Relaxed point defects in AgSbTeO6 (P-31c)

Each is one defect in a periodic cell, named by the atoms that it adds and removes. Nearby atoms may have rearranged, and its site needn't be the most stable one. Unless it was free, the lattice is the bulk crystal's, which may come from another functional.

One interstitial Sb atom (Ag8O48Sb9Te8, charge +3), loosely relaxed in r2SCAN:
73
Lattice="0 0 10.4001 10.4996 0 0 5.2498 9.0929 0" pbc="T T T"
Ag 12.991 4.692 0.042
Sb 4.207 0.359 0.169
O 2.353 0.283 1.366
O 9.912 4.818 1.496
O 6.85 6.504 1.518
O 9.542 7.627 1.546
O 4.287 1.932 1.636
O 9.478 1.875 1.577
O 1.743 3.015 1.557
O 6.963 3.016 1.588
O 4.62 4.788 1.57
O 12.137 6.548 1.575
O 14.753 7.618 1.587
O 7.195 0.261 1.77
Sb 10.524 3.242 2.581
Te 10.552 6.247 2.642
Te 5.252 6.301 2.603
Te 2.654 1.778 2.74
Te 7.921 1.765 2.743
Sb 5.344 3.313 2.712
Sb 7.881 7.745 2.678
Sb 13.154 7.799 2.814
O 3.245 0.238 3.74
O 11.509 1.86 3.687
O 8.905 3.074 3.744
O 11.21 4.766 3.68
O 5.959 4.884 3.737
O 8.933 6.418 3.686
O 6.191 7.649 3.677
O 8.552 0.285 3.838
O 6.319 1.976 3.807
O 3.65 3.036 3.775
O 14.196 6.431 3.764
O 11.441 7.534 3.795
Ag 7.85 4.544 5.217
Ag 13.1 4.549 5.213
Ag 10.429 9.081 5.227
Ag 15.707 9.058 5.256
O 12.478 8.893 6.522
O 9.526 1.601 6.626
O 12.036 6.109 6.556
O 4.191 7.108 6.601
O 4.184 1.511 6.701
O 6.739 2.684 6.66
O 12.053 2.72 6.712
O 9.771 4.329 6.661
O 6.782 5.993 6.703
O 9.318 7.216 6.673
O 7.117 8.82 6.7
O 4.41 4.228 6.787
Sb 7.845 1.354 7.639
Te 13.067 7.377 7.568
Sb 2.488 1.31 7.714
Sb 10.395 5.888 7.706
Te 5.182 2.777 7.801
Te 10.429 2.887 7.782
Sb 5.118 5.793 7.819
Te 7.719 7.299 7.75
O 11.451 7.273 8.677
O 13.729 8.845 8.706
O 6.198 1.466 8.799
O 8.816 2.653 8.82
O 11.077 4.378 8.842
O 13.912 6.106 8.796
O 11.366 1.553 8.856
O 5.765 4.25 8.922
O 8.757 6.099 8.868
O 6.147 7.154 8.863
O 8.304 8.823 8.893
O 3.661 2.329 9.033
Ag 11.98 8.621 10.268
Ag 15.614 9.092 10.343
Ag 7.858 4.498 10.374

O in place of one Ag atom (Ag7O49Sb8Te8, charge -1), loosely relaxed in r2SCAN:
72
Lattice="0 0 10.4001 10.4996 0 0 5.2498 9.0929 0" pbc="T T T"
Ag 2.627 4.55 0.004
O 15.19 8.238 0.62
O 14.616 7.164 1.308
O 2.021 0.05 1.518
O 4.245 1.646 1.546
O 9.464 1.768 1.491
O 6.926 2.809 1.539
O 4.616 4.49 1.546
O 9.834 4.578 1.529
O 6.893 6.185 1.55
O 12.05 6.232 1.543
O 9.534 7.354 1.528
O 7.183 0.043 1.557
O 1.705 2.84 1.561
Te 2.627 1.492 2.616
Te 7.918 1.512 2.587
Sb 5.269 2.962 2.633
Sb 10.505 3.021 2.605
Te 5.276 5.981 2.641
Te 10.454 6.047 2.617
Sb 7.855 7.59 2.592
Sb 13.055 7.575 2.649
O 3.26 0.021 3.726
O 8.593 0.02 3.658
O 1.024 1.685 3.698
O 6.323 1.66 3.714
O 3.604 2.762 3.724
O 8.851 2.79 3.723
O 5.901 4.535 3.74
O 11.119 4.582 3.706
O 3.595 6.193 3.673
O 8.864 6.238 3.698
O 6.19 7.371 3.69
O 11.404 7.354 3.724
Ag 0.032 0.013 5.218
Ag 5.216 0.034 5.228
Ag 7.909 4.534 5.225
Ag 13.119 4.546 5.214
O 4.283 1.768 6.714
O 9.545 1.758 6.701
O 6.842 2.877 6.705
O 12.107 2.87 6.693
O 4.601 4.541 6.713
O 9.874 4.521 6.695
O 6.911 6.298 6.676
O 12.165 6.32 6.691
O 9.468 7.404 6.69
O 14.725 7.432 6.696
O 7.233 9.076 6.701
O 12.469 9.082 6.67
Sb 2.615 1.53 7.808
Sb 7.874 1.535 7.787
Te 10.508 3.043 7.798
Te 5.243 3.062 7.798
Sb 5.25 6.107 7.801
Sb 10.504 6.08 7.781
Te 7.868 7.587 7.786
Te 13.123 7.618 7.788
O 14.054 6.284 8.846
O 6.202 1.767 8.876
O 11.466 1.78 8.881
O 3.645 2.876 8.887
O 8.886 2.901 8.853
O 5.891 4.537 8.88
O 11.156 4.534 8.87
O 8.84 6.287 8.862
O 6.303 7.4 8.869
O 11.511 7.423 8.863
O 8.552 9.064 8.855
O 13.727 9.085 8.864
Ag 5.262 0.009 10.385
Ag 7.876 4.557 10.389

O in place of one Te atom (Ag8O49Sb8Te7, charge -2, atomic moments summing to 1.8 μB), loosely relaxed in r2SCAN:
72
Lattice="0 0 10.4001 10.4996 0 0 5.2498 9.0929 0" pbc="T T T"
Ag 10.471 0.034 0.079
Ag 5.268 0.09 0.086
Ag 7.922 4.509 0.233
Ag 2.625 4.214 0.27
O 4.403 1.76 1.165
O 1.505 2.25 1.365
O 4.706 4.628 1.419
O 7.274 9.052 1.364
O 6.91 2.735 1.535
O 12.19 6.034 1.519
O 6.962 6.315 1.5
O 9.64 7.115 1.496
O 4.337 7.347 1.539
O 12.432 8.998 1.539
O 9.415 1.503 1.616
O 10.024 4.256 1.554
O 2.348 1.257 1.959
Sb 5.084 2.936 2.538
Te 7.782 1.435 2.637
Te 10.555 5.807 2.593
Te 5.365 6.025 2.575
Sb 13.143 7.452 2.602
Sb 8.04 7.592 2.706
Sb 10.561 2.697 2.816
O 3.516 2.972 3.592
O 5.964 4.517 3.598
O 8.945 5.986 3.641
O 6.172 1.608 3.674
O 8.748 2.702 3.733
O 11.236 4.378 3.728
O 3.751 6.199 3.69
O 11.51 7.108 3.69
O 6.284 7.301 3.702
O 13.638 9.021 3.746
O 8.789 8.91 3.776
O 11.351 1.478 4
Ag 2.799 4.41 5.034
Ag 7.824 4.533 5.117
Ag 10.509 9.018 5.104
Ag 15.608 9.079 5.159
O 1.95 0.062 6.719
O 7.171 0.09 6.718
O 4.275 1.877 6.702
O 9.504 1.867 6.725
O 6.822 3.003 6.713
O 12.078 2.996 6.716
O 9.829 4.637 6.744
O 4.57 4.657 6.71
O 6.902 6.398 6.735
O 12.15 6.402 6.746
O 9.474 7.506 6.739
O 14.709 7.556 6.705
Sb 2.6 1.631 7.762
Sb 7.838 1.66 7.797
Te 5.211 3.172 7.798
Te 10.481 3.155 7.809
Sb 5.23 6.202 7.808
Sb 10.485 6.176 7.842
Te 7.865 7.698 7.812
Te 13.094 7.711 7.805
O 3.276 0.095 8.867
O 8.49 0.102 8.875
O 11.432 1.837 8.862
O 6.173 1.87 8.872
O 3.592 2.995 8.857
O 8.871 2.983 8.898
O 5.865 4.638 8.881
O 11.135 4.617 8.914
O 8.808 6.401 8.911
O 14.066 6.438 8.878
O 6.25 7.539 8.892
O 11.498 7.542 8.914

O in place of one Te atom (Ag8O49Sb8Te7, charge -4), loosely relaxed in r2SCAN:
72
Lattice="0 0 10.4001 10.4996 0 0 5.2498 9.0929 0" pbc="T T T"
Ag 2.559 4.287 0.17
Ag 8.046 4.607 0.178
Ag 10.339 8.981 0.229
Ag 5.351 9.085 0.155
O 4.516 1.923 0.771
O 4.635 4.637 1.318
O 7.212 8.849 1.286
O 7.103 2.779 1.43
O 9.585 7.135 1.459
O 4.31 7.314 1.539
O 12.587 9.043 1.455
O 6.911 6.102 1.561
O 12.126 6.105 1.55
O 9.595 1.564 1.744
O 9.985 4.342 1.669
O 1.732 2.807 1.853
Sb 5.193 2.883 2.196
Te 7.871 1.46 2.597
O 2.63 1.949 2.617
Te 10.479 5.935 2.645
Te 5.297 5.953 2.555
Sb 13.133 7.486 2.596
Sb 7.894 7.702 2.589
Sb 10.556 2.866 3.009
O 3.522 2.822 3.363
O 6.149 1.567 3.451
O 5.784 4.358 3.533
O 8.864 6.105 3.635
O 3.657 6.129 3.659
O 6.199 7.165 3.724
O 11.463 7.295 3.661
O 13.658 9.047 3.742
O 8.642 2.78 3.762
O 11.123 4.617 3.891
O 8.605 8.864 3.862
O 11.213 1.885 4.426
Ag 2.697 4.338 5.042
Ag 7.729 4.614 5.023
Ag 5.356 8.96 4.991
Ag 10.425 9.058 5.055
O 4.61 4.599 6.649
O 1.944 0.049 6.732
O 7.197 0.038 6.723
O 4.286 1.822 6.679
O 6.861 2.941 6.675
O 6.925 6.359 6.693
O 12.153 6.355 6.74
O 9.484 7.475 6.74
O 14.71 7.489 6.686
O 9.538 1.819 6.761
O 12.112 3.014 6.793
O 9.823 4.594 6.772
Sb 2.617 1.608 7.788
Sb 7.868 1.6 7.798
Te 5.25 3.117 7.756
Te 10.487 3.12 7.834
Sb 5.244 6.143 7.761
Sb 10.493 6.145 7.839
Te 7.866 7.664 7.796
Te 13.117 7.661 7.8
O 3.293 0.053 8.848
O 6.194 1.815 8.832
O 3.621 3.01 8.791
O 5.911 4.589 8.824
O 8.541 0.039 8.871
O 11.452 1.821 8.906
O 8.877 2.941 8.919
O 11.127 4.598 8.945
O 8.809 6.364 8.902
O 14.081 6.353 8.856
O 6.25 7.479 8.853
O 11.523 7.493 8.911

O in place of one Te atom (Ag8O49Sb8Te7, charge -1, atomic moments summing to 2.7 μB), loosely relaxed in r2SCAN:
72
Lattice="0 0 10.4001 10.4996 0 0 5.2498 9.0929 0" pbc="T T T"
Ag 10.522 0.072 0.073
Ag 13.001 4.494 0.09
Ag 10.469 9.01 0.065
Ag 7.878 4.567 0.193
O 12.018 2.914 1.23
O 2.483 0.113 1.404
O 4.257 1.667 1.393
O 9.394 1.668 1.462
O 6.789 2.797 1.527
O 4.704 4.687 1.53
O 4.387 7.44 1.545
O 7.194 0.01 1.559
O 9.872 4.541 1.585
O 12.193 6.201 1.563
O 7.013 6.44 1.586
O 9.689 7.325 1.637
O 2.908 1.344 1.924
Te 7.83 1.554 2.595
Sb 10.633 2.872 2.579
Te 5.402 6.143 2.615
Sb 13.19 7.577 2.621
Sb 5.128 3.064 2.705
Te 10.575 5.958 2.664
Sb 8.085 7.718 2.827
O 8.843 2.813 3.635
O 8.491 0.068 3.711
O 0.913 1.515 3.69
O 6.256 1.708 3.726
O 11.252 4.483 3.709
O 6.016 4.651 3.681
O 3.792 6.321 3.718
O 3.581 3.021 3.801
O 9.003 6.177 3.781
O 11.577 7.247 3.766
O 6.3 7.465 3.75
O 8.802 9.033 4.008
Ag 10.466 0.161 5.043
Ag 2.734 4.535 5.069
Ag 7.904 4.47 5.116
Ag 10.562 8.929 5.164
O 4.236 1.723 6.701
O 9.453 1.701 6.691
O 12.015 2.839 6.691
O 6.771 2.85 6.704
O 4.522 4.515 6.712
O 9.763 4.475 6.701
O 12.105 6.231 6.693
O 6.846 6.269 6.725
O 9.409 7.374 6.712
O 14.657 7.402 6.704
O 7.135 9.031 6.707
O 12.361 9.026 6.676
Sb 2.556 1.503 7.758
Sb 7.779 1.501 7.778
Te 5.169 3.026 7.796
Te 10.42 2.996 7.784
Sb 10.417 6.024 7.785
Sb 5.184 6.061 7.808
Te 13.045 7.548 7.771
Te 7.8 7.567 7.799
O 11.377 1.686 8.846
O 13.672 9.032 8.842
O 6.121 1.712 8.869
O 8.819 2.824 8.863
O 3.555 2.856 8.858
O 5.825 4.497 8.88
O 11.067 4.477 8.866
O 8.756 6.262 8.882
O 13.999 6.264 8.873
O 6.197 7.405 8.896
O 11.446 7.369 8.855
O 8.468 9.049 8.853

O in place of one Te atom (Ag8O49Sb8Te7, charge -3, atomic moments summing to 0.9 μB), loosely relaxed in r2SCAN:
72
Lattice="0 0 10.4001 10.4996 0 0 5.2498 9.0929 0" pbc="T T T"
Ag 2.568 4.323 0.137
Ag 8.032 4.587 0.161
Ag 5.4 9.033 0.185
Ag 10.383 8.977 0.192
O 4.497 1.862 0.814
O 4.648 4.622 1.308
O 7.095 2.762 1.436
O 7.163 8.933 1.418
O 6.908 6.143 1.528
O 9.568 7.151 1.478
O 4.316 7.311 1.53
O 12.584 9.033 1.455
O 12.111 6.109 1.556
O 9.602 1.548 1.729
O 9.963 4.345 1.679
O 1.737 2.833 1.838
Sb 5.193 2.869 2.201
Te 5.293 5.944 2.547
Te 7.876 1.445 2.595
O 2.636 1.991 2.612
Sb 13.13 7.484 2.596
Sb 7.891 7.641 2.597
Te 10.479 5.926 2.652
Sb 10.567 2.849 2.998
O 3.527 2.849 3.37
O 6.153 1.557 3.463
O 5.81 4.361 3.519
O 3.663 6.127 3.647
O 8.863 6.136 3.67
O 6.207 7.176 3.713
O 11.452 7.293 3.671
O 13.663 9.036 3.741
O 8.662 2.761 3.753
O 8.649 8.933 3.757
O 11.118 4.6 3.895
O 11.249 1.814 4.372
Ag 7.737 4.586 5.041
Ag 5.304 8.965 5.041
Ag 10.386 9.025 5.02
Ag 2.691 4.361 5.074
O 4.605 4.599 6.647
O 1.958 0.045 6.718
O 7.19 0.048 6.721
O 4.281 1.813 6.675
O 6.854 2.944 6.668
O 6.92 6.368 6.702
O 12.154 6.366 6.736
O 9.486 7.481 6.732
O 14.711 7.495 6.681
O 9.534 1.832 6.756
O 12.105 2.996 6.787
O 9.834 4.597 6.774
Sb 2.617 1.603 7.79
Sb 7.865 1.613 7.796
Te 5.246 3.117 7.752
Te 10.487 3.117 7.84
Sb 5.233 6.146 7.763
Sb 10.501 6.146 7.836
Te 7.867 7.669 7.796
Te 13.115 7.672 7.799
O 6.196 1.831 8.835
O 3.623 2.996 8.796
O 5.897 4.594 8.821
O 3.277 0.049 8.868
O 8.541 0.05 8.868
O 11.454 1.811 8.911
O 8.879 2.943 8.924
O 11.129 4.596 8.947
O 8.813 6.371 8.894
O 14.08 6.369 8.86
O 6.248 7.485 8.861
O 11.52 7.498 8.914

O in place of one Sb atom (Ag8O49Sb7Te8, charge +1), loosely relaxed in r2SCAN:
72
Lattice="0 0 10.4001 10.4996 0 0 5.2498 9.0929 0" pbc="T T T"
Ag 5.339 0.04 0.14
Ag 8.123 4.693 0.259
O 1.847 3.054 1.177
O 2.095 0.25 1.347
O 4.388 1.966 1.448
O 4.701 4.879 1.493
O 6.9 6.529 1.523
O 12.168 6.552 1.521
O 9.636 7.618 1.5
O 14.837 7.673 1.533
O 7.352 0.426 1.624
O 9.813 4.87 1.569
O 7.078 3.139 1.656
O 9.67 1.799 1.818
Te 2.655 1.834 2.332
O 10.547 2.621 2.635
Sb 5.3 3.314 2.597
Te 10.56 6.21 2.622
Te 5.306 6.369 2.604
Sb 7.974 7.872 2.574
Sb 13.137 7.876 2.632
Te 7.943 1.839 2.871
O 11.433 1.785 3.409
O 3.526 3.144 3.538
O 3.261 0.426 3.584
O 6.207 1.964 3.744
O 5.907 4.87 3.718
O 11.317 4.881 3.694
O 14.212 6.532 3.687
O 8.947 6.569 3.705
O 11.47 7.643 3.703
O 6.271 7.672 3.675
O 8.514 0.258 3.863
O 8.726 3.077 4.033
Ag 13.002 4.691 5.003
Ag 5.194 0.034 5.074
Ag 7.74 4.498 5.218
Ag 15.726 9.075 5.205
O 4.252 1.465 6.677
O 9.486 1.454 6.723
O 1.523 2.574 6.677
O 6.8 2.598 6.735
O 4.53 4.256 6.677
O 9.756 4.251 6.721
O 6.883 5.989 6.685
O 12.132 6.015 6.699
O 4.165 7.139 6.738
O 9.426 7.121 6.719
O 7.176 8.78 6.667
O 12.416 8.807 6.734
Sb 2.563 1.253 7.753
Sb 7.821 1.261 7.829
Te 5.187 2.776 7.78
Te 10.444 2.772 7.787
Sb 5.195 5.791 7.781
Sb 10.45 5.792 7.792
Te 7.832 7.323 7.782
Te 13.062 7.331 7.809
O 3.579 2.6 8.833
O 6.223 7.132 8.84
O 8.464 8.804 8.848
O 0.902 1.457 8.859
O 6.132 1.474 8.896
O 8.862 2.586 8.896
O 5.829 4.249 8.87
O 11.128 4.245 8.854
O 3.523 6.003 8.899
O 8.775 6.016 8.894
O 11.468 7.124 8.872
O 13.711 8.79 8.914
Ag 2.768 4.514 10.394
Ag 5.294 9.061 10.384

O in place of one Sb atom (Ag8O49Sb7Te8, charge -1, atomic moments summing to 1.9 μB), loosely relaxed in r2SCAN:
72
Lattice="0 0 10.4001 10.4996 0 0 5.2498 9.0929 0" pbc="T T T"
Ag 5.294 9.059 0.033
Ag 2.645 4.439 0.087
Ag 7.769 4.516 0.076
Ag 5.256 0.012 0.189
O 1.815 2.796 1.282
O 9.28 2.21 1.395
O 9.651 4.601 1.401
O 7.202 9.063 1.418
O 7.264 0.269 1.546
O 6.733 6.226 1.543
O 12.052 6.344 1.496
O 9.48 7.242 1.49
O 14.724 7.445 1.525
O 4.174 1.685 1.567
O 4.458 4.645 1.561
O 6.768 2.966 1.668
O 10.128 3.167 1.87
Te 2.436 1.537 2.543
Te 5.13 6.122 2.638
Sb 7.828 7.567 2.576
Sb 13.031 7.73 2.585
Sb 5.072 3.061 2.676
Te 10.488 6 2.658
Te 7.793 1.737 2.831
O 11.384 1.566 3.533
O 3.201 0.034 3.621
O 11.351 7.502 3.633
O 8.48 0.131 3.732
O 3.403 2.832 3.707
O 11.176 4.699 3.727
O 8.824 6.247 3.705
O 14.037 6.379 3.704
O 6.149 7.383 3.702
O 6.076 1.708 3.758
O 5.69 4.648 3.765
O 8.571 2.888 4.018
Ag 0.121 0.15 5.028
Ag 12.952 4.565 5.045
Ag 7.842 4.567 5.143
Ag 10.366 9.057 5.115
O 4.389 1.643 6.723
O 9.653 1.641 6.723
O 1.707 2.77 6.715
O 6.942 2.798 6.724
O 4.671 4.424 6.719
O 9.964 4.438 6.727
O 7.023 6.173 6.695
O 12.279 6.206 6.722
O 9.581 7.313 6.715
O 4.332 7.352 6.719
O 7.326 8.962 6.708
O 12.572 8.988 6.73
Sb 2.716 1.426 7.805
Sb 7.974 1.451 7.8
Te 5.337 2.952 7.801
Te 10.602 2.953 7.795
Sb 5.329 5.983 7.779
Sb 10.61 5.987 7.816
Te 7.98 7.489 7.793
Te 13.224 7.518 7.807
O 1.043 1.64 8.877
O 6.304 1.666 8.891
O 3.742 2.767 8.889
O 8.996 2.796 8.87
O 5.984 4.438 8.883
O 11.275 4.425 8.888
O 3.671 6.204 8.887
O 8.922 6.186 8.879
O 6.373 7.302 8.861
O 11.621 7.337 8.888
O 8.627 8.963 8.881
O 13.882 8.99 8.9

O in place of one Sb atom (Ag8O49Sb7Te8, charge -3), loosely relaxed in r2SCAN:
72
Lattice="0 0 10.4001 10.4996 0 0 5.2498 9.0929 0" pbc="T T T"
Ag 10.461 0.072 0.092
Ag 7.962 4.544 0.139
Ag 13.047 4.668 0.142
Ag 10.652 8.977 0.151
O 1.963 2.655 0.911
O 7.269 9.045 1.298
O 9.763 4.747 1.426
O 4.417 1.62 1.462
O 4.668 4.603 1.476
O 6.824 6.253 1.521
O 12.105 6.347 1.488
O 14.767 7.396 1.536
O 7.363 0.191 1.638
O 9.561 7.442 1.564
O 7.03 2.883 1.743
O 9.587 1.647 1.843
Te 2.599 1.591 2.223
O 10.491 2.514 2.561
Sb 5.247 3.025 2.602
Te 10.473 5.937 2.613
Te 5.229 6.087 2.602
Sb 7.881 7.624 2.559
Sb 13.067 7.616 2.643
Te 7.89 1.583 2.967
O 11.389 1.663 3.319
O 3.46 2.88 3.457
O 3.091 0.198 3.562
O 11.387 7.459 3.639
O 5.808 4.61 3.727
O 3.631 6.242 3.679
O 8.841 6.369 3.732
O 6.179 7.413 3.659
O 6.083 1.637 3.757
O 11.169 4.769 3.83
O 13.71 9.034 3.888
O 8.567 2.63 4.272
Ag 13.02 4.521 5.048
Ag 10.304 9.001 5.04
Ag 10.543 0.135 5.079
Ag 7.972 4.634 5.05
O 4.318 1.719 6.703
O 12.12 2.837 6.707
O 6.868 2.856 6.735
O 4.606 4.503 6.723
O 9.85 4.485 6.736
O 6.939 6.269 6.705
O 12.197 6.267 6.731
O 9.502 7.388 6.71
O 14.749 7.405 6.73
O 7.254 9.045 6.689
O 12.48 9.042 6.744
O 9.576 1.681 6.757
Sb 2.65 1.51 7.797
Sb 7.883 1.506 7.804
Te 5.266 3.023 7.801
Te 10.517 3.01 7.804
Sb 10.519 6.04 7.799
Sb 5.269 6.053 7.798
Te 7.893 7.573 7.788
Te 13.145 7.57 7.809
O 11.46 1.678 8.844
O 6.218 1.719 8.896
O 8.915 2.831 8.895
O 3.67 2.852 8.868
O 5.934 4.503 8.879
O 11.187 4.487 8.869
O 8.842 6.272 8.867
O 14.102 6.27 8.895
O 6.291 7.403 8.87
O 11.538 7.386 8.891
O 8.561 9.043 8.856
O 13.789 9.042 8.909

O in place of one Sb atom (Ag8O49Sb7Te8, charge -2, atomic moments summing to 0.9 μB), loosely relaxed in r2SCAN:
72
Lattice="0 0 10.4001 10.4996 0 0 5.2498 9.0929 0" pbc="T T T"
Ag 10.469 0.064 0.068
Ag 13.094 4.647 0.107
Ag 10.641 9.017 0.134
Ag 8 4.597 0.171
O 1.942 2.699 0.938
O 7.268 9.063 1.296
O 4.401 1.646 1.463
O 4.67 4.618 1.473
O 9.73 4.701 1.492
O 6.84 6.261 1.521
O 12.094 6.349 1.486
O 9.561 7.417 1.526
O 14.767 7.404 1.543
O 7.336 0.196 1.647
O 7.029 2.902 1.737
O 9.578 1.634 1.841
Te 2.592 1.609 2.23
O 10.483 2.487 2.572
Sb 5.243 3.04 2.604
Te 10.475 5.991 2.597
Te 5.233 6.094 2.601
Sb 7.886 7.646 2.557
Sb 13.073 7.637 2.64
Te 7.886 1.599 2.967
O 11.39 1.652 3.337
O 3.451 2.904 3.467
O 3.121 0.203 3.554
O 5.808 4.624 3.729
O 11.203 4.694 3.704
O 3.621 6.249 3.676
O 8.861 6.359 3.713
O 6.19 7.416 3.653
O 11.398 7.41 3.672
O 6.084 1.655 3.753
O 13.701 9.05 3.897
O 8.563 2.675 4.257
Ag 12.949 4.585 5.009
Ag 10.527 0.102 5.112
Ag 7.925 4.628 5.086
Ag 10.323 9.021 5.054
O 4.32 1.709 6.699
O 6.871 2.836 6.741
O 12.121 2.847 6.698
O 4.606 4.483 6.726
O 9.864 4.489 6.722
O 6.939 6.252 6.7
O 12.197 6.257 6.728
O 9.498 7.38 6.709
O 14.75 7.378 6.734
O 7.246 9.037 6.683
O 9.576 1.687 6.76
O 12.498 9.033 6.753
Sb 2.649 1.504 7.783
Sb 7.894 1.5 7.82
Te 5.273 3.004 7.805
Te 10.519 3.014 7.803
Sb 5.272 6.028 7.802
Sb 10.518 6.041 7.801
Te 7.886 7.563 7.784
Te 13.153 7.56 7.816
O 11.466 1.687 8.84
O 6.225 1.707 8.908
O 3.675 2.833 8.868
O 8.918 2.842 8.906
O 5.945 4.485 8.888
O 11.176 4.491 8.88
O 8.84 6.26 8.872
O 14.102 6.251 8.903
O 6.291 7.378 8.87
O 11.54 7.378 8.891
O 8.546 9.035 8.85
O 13.798 9.032 8.92

Ag in place of one O atom (Ag9O47Sb8Te8, charge +1), loosely relaxed in r2SCAN:
72
Lattice="0 0 10.4001 10.4996 0 0 5.2498 9.0929 0" pbc="T T T"
Ag 0.072 0.017 0.028
Ag 10.418 8.999 0.031
O 4.295 1.55 1.539
O 9.519 1.595 1.469
O 1.747 2.666 1.498
O 6.963 2.693 1.505
O 4.654 4.452 1.539
O 9.915 4.474 1.508
O 6.924 6.102 1.512
O 12.185 6.106 1.538
O 4.374 7.242 1.547
O 9.628 7.228 1.523
O 7.298 8.994 1.52
O 12.54 8.976 1.511
Te 7.915 1.382 2.539
Sb 10.579 2.912 2.548
Te 2.687 1.378 2.612
Sb 5.302 2.898 2.62
Te 5.322 5.919 2.6
Te 10.58 5.933 2.621
Sb 7.957 7.442 2.59
Sb 13.204 7.443 2.628
O 1.05 1.553 3.665
O 6.355 1.563 3.695
O 3.633 2.675 3.702
O 8.903 2.664 3.663
O 5.973 4.448 3.701
O 11.214 4.436 3.684
O 3.739 6.125 3.725
O 8.972 6.116 3.694
O 6.311 7.185 3.695
O 11.536 7.232 3.706
O 8.563 8.995 3.708
O 13.85 9.043 3.686
Ag 5.479 8.784 5.12
Ag 5.255 0.017 5.223
Ag 2.658 4.55 5.21
Ag 7.78 4.702 5.282
Ag 9.111 1.826 5.714
O 9.737 4.703 6.643
O 1.929 0.091 6.713
O 12.104 3.007 6.665
O 4.579 4.671 6.738
O 6.867 6.444 6.737
O 12.142 6.426 6.7
O 9.437 7.567 6.717
O 7.194 0.133 6.789
O 4.25 1.879 6.76
O 14.706 7.569 6.763
O 6.792 2.96 6.851
Te 10.401 3.13 7.69
Sb 2.549 1.668 7.795
Sb 10.45 6.181 7.762
Te 7.847 7.731 7.822
Te 13.083 7.681 7.829
Te 5.141 3.194 7.858
Sb 5.226 6.205 7.852
Sb 7.681 1.624 8.078
O 11.361 1.836 8.823
O 11.044 4.579 8.798
O 3.213 0.124 8.891
O 3.529 3.029 8.905
O 8.813 2.97 8.944
O 5.835 4.645 8.941
O 8.803 6.428 8.884
O 14.042 6.401 8.91
O 6.252 7.537 8.925
O 11.472 7.494 8.893
O 8.463 0.05 8.988
O 6.013 1.871 9.036
Ag 7.954 4.598 10.393
Ag 13.071 4.569 10.395

Ag in place of one Te atom (Ag9O48Sb8Te7, charge -1), loosely relaxed in r2SCAN:
72
Lattice="0 0 10.4001 10.4996 0 0 5.2498 9.0929 0" pbc="T T T"
Ag 5.235 0.102 0.091
Ag 7.872 4.548 0.065
Ag 13.051 4.475 0.096
Ag 5.339 9.052 0.091
O 7.226 0.036 1.516
O 4.329 1.634 1.5
O 9.448 1.699 1.487
O 6.911 2.818 1.521
O 12.161 2.918 1.498
O 4.619 4.598 1.49
O 9.849 4.575 1.518
O 6.859 6.235 1.519
O 12.097 6.245 1.512
O 9.547 7.33 1.49
O 4.29 7.35 1.512
O 7.131 9.063 1.498
Ag 2.623 1.508 2.597
Te 7.875 1.529 2.597
Sb 5.21 3.005 2.599
Sb 10.535 3.004 2.595
Te 5.261 6.049 2.599
Te 10.484 6.051 2.598
Sb 7.874 7.615 2.598
Sb 13.124 7.574 2.599
O 8.521 0.036 3.68
O 11.418 1.635 3.694
O 6.298 1.699 3.707
O 8.835 2.819 3.675
O 3.584 2.919 3.695
O 5.898 4.574 3.677
O 11.127 4.598 3.704
O 3.649 6.241 3.685
O 8.889 6.237 3.68
O 6.199 7.33 3.705
O 11.459 7.349 3.686
O 8.615 9.065 3.696
Ag 10.515 0.103 5.106
Ag 2.696 4.474 5.1
Ag 7.878 4.545 5.131
Ag 10.41 9.057 5.103
O 4.298 1.735 6.715
O 9.545 1.738 6.713
O 6.856 2.862 6.716
O 12.105 2.863 6.716
O 4.602 4.514 6.712
O 9.854 4.515 6.717
O 6.921 6.282 6.717
O 12.177 6.28 6.716
O 9.481 7.406 6.713
O 14.73 7.415 6.713
O 7.224 9.058 6.716
O 12.467 9.058 6.717
Sb 2.626 1.52 7.799
Sb 7.876 1.518 7.799
Te 5.252 3.037 7.798
Te 10.501 3.038 7.8
Sb 5.247 6.07 7.797
Sb 10.506 6.07 7.8
Te 7.876 7.58 7.798
Te 13.126 7.582 7.798
O 6.208 1.737 8.885
O 11.454 1.735 8.881
O 3.648 2.862 8.881
O 8.897 2.862 8.879
O 5.9 4.514 8.879
O 11.152 4.515 8.887
O 8.833 6.283 8.879
O 14.076 6.28 8.881
O 6.272 7.405 8.884
O 11.522 7.416 8.884
O 8.529 9.058 8.881
O 13.787 9.058 8.88
